Relaxed structures from a DFT study of gaseous CoBr(CO)2; name: bromodicarbonylcobalt

They can include metastable forms and fragments. An ion may have rearranged or come apart. Learned potentials proposed many of the starting structures.

The neutral form of CoBr(CO)2 (1 Br, 2 C, 1 Co and 2 O atoms, triplet), relaxed in ωB97X-D3(BJ):
6
pbc="F F F"
Co -0.201 0.193 -0.581
Br -0.947 0.89 -2.621
C -1.157 0.109 1.057
O -1.752 0.071 2.015
C 1.514 -0.443 -0.073
O 2.543 -0.819 0.203

The cation of CoBr(CO)2 (1 Br, 2 C, 1 Co and 2 O atoms, charge +1, quartet), relaxed in ωB97X-D3(BJ):
6
pbc="F F F"
Co -0.057 0.471 -0.361
Br -0.831 0.797 -2.4
C -1.453 0.144 1.147
O -2.261 -0.032 1.892
C 1.804 -0.44 -0.153
O 2.798 -0.939 -0.125

The anion of CoBr(CO)2 (1 Br, 2 C, 1 Co and 2 O atoms, charge -1, doublet), relaxed in ωB97X-D3(BJ):
6
pbc="F F F"
Co -0.21 0.196 -0.601
Br -0.946 0.878 -2.727
C -1.055 0.041 0.939
O -1.534 -0.089 1.985
C 1.371 -0.334 -0.026
O 2.374 -0.692 0.43
